Relaxed structures: IrO2 on InAlP2(110)

The contact is strained to fit the semiconductor's face, in one or more orientations, and the learned potential PET-MAD chose the terminations. DFT then relaxed each cell, with the semiconductor's middle held.

A periodic cell with two interfaces (Al17In14Ir14O38P27), relaxed in r2SCAN:
110
Lattice="0 5.692 0 -8.0236 0 0 1.0253 -0.7294 40.184" pbc="T T T"
In -6.018 2.846 0
In -2.006 2.846 0
P -4.012 4.398 0
P 0 4.398 0
Al -4.012 0 2.006
Al 0 0 2.006
P -6.018 1.294 2.006
P -2.006 1.294 2.006
In -6.018 2.846 4.012
In -2.006 2.846 4.012
P -4.012 4.398 4.012
P 0 4.398 4.012
Al -4.012 0 6.018
Al 0 0 6.018
P -6.018 1.294 6.018
P -2.006 1.294 6.018
In -1.998 2.848 8.024
P -4.045 4.367 7.983
P 0.013 4.405 8.019
In -6.045 2.807 8.104
Al -4.092 0.005 9.946
P -2.019 1.207 9.965
Al 0.054 -0.043 10.08
P -6.026 1.378 10.234
In -1.975 3.01 11.696
P -4.055 4.425 11.96
P -0.034 4.508 12.108
In -6.173 2.812 12.482
O -3.655 -0.012 12.897
O -1.665 1.717 13.428
P -0.268 1.766 14.204
Al -2.508 0.189 14.26
O -5.498 2.377 14.588
O -0.681 0.342 14.93
O -3.057 4.238 14.9
O -0.477 2.933 15.348
Al -4.725 3.779 15.26
O -5.852 5.105 15.334
O -3.212 1.284 15.479
Ir -5.063 1.091 16.177
Ir 0.336 4.834 16.238
Ir -2.302 2.929 16.274
O -4.301 2.925 16.872
O -6.904 0.824 16.994
O -1.469 4.556 17.084
O -6.86 3.637 17.539
O -4.259 -0.097 17.574
O -1.526 1.715 17.577
Ir -2.368 0.088 18.369
Ir 0.309 1.979 18.368
Ir -5.08 3.947 18.42
O -0.527 0.333 19.198
O -5.89 2.252 19.198
O -3.22 4.146 19.185
O -3.222 1.296 19.669
O -0.526 3.182 19.695
O -5.907 5.106 19.751
Ir -5.06 1.064 20.522
Ir -2.378 2.942 20.496
Ir 0.291 4.854 20.539
O -4.219 2.708 21.302
O -1.547 4.598 21.306
O -6.907 0.836 21.37
O -4.219 -0.127 21.83
O -1.568 1.766 21.844
O -6.909 3.682 21.874
Ir -2.384 0.095 22.624
Ir -5.051 3.885 22.628
Ir 0.266 2.032 22.692
O -3.213 4.145 23.448
O -0.543 0.34 23.457
O -5.901 2.242 23.486
O -3.195 1.185 24.135
O -0.552 3.21 24.061
O -5.767 5.023 24.171
Ir -2.399 2.989 24.822
Al -5.315 1.251 24.872
Ir 0.263 4.959 24.853
O -6.944 0.895 25.627
O -4.409 2.76 25.647
O -1.601 4.691 25.644
Al -2.664 0.364 25.692
Al -5.156 4.33 25.741
O -4.349 0.137 26.173
O -1.777 1.716 26.286
O -6.731 4.082 26.546
P -6.942 3.445 28.063
In -1.132 2.275 28.181
In -4.743 2.168 28.316
P -2.997 3.895 28.271
Al -7.002 4.969 30.038
P -0.981 0.566 30.069
P -4.985 0.519 30.175
Al -2.975 4.923 30.296
In -0.943 2.082 32.129
P -7.009 3.698 32.092
In -5.023 2.129 32.162
P -2.968 3.612 32.244
P -4.992 0.565 34.166
P -0.981 0.565 34.166
Al -6.998 4.963 34.166
Al -2.987 4.963 34.166
In -4.992 2.117 36.172
In -0.981 2.117 36.172
P -6.998 3.669 36.172
P -2.987 3.669 36.172
P -4.992 0.565 38.178
P -0.981 0.565 38.178
Al -6.998 4.963 38.178
Al -2.987 4.963 38.178
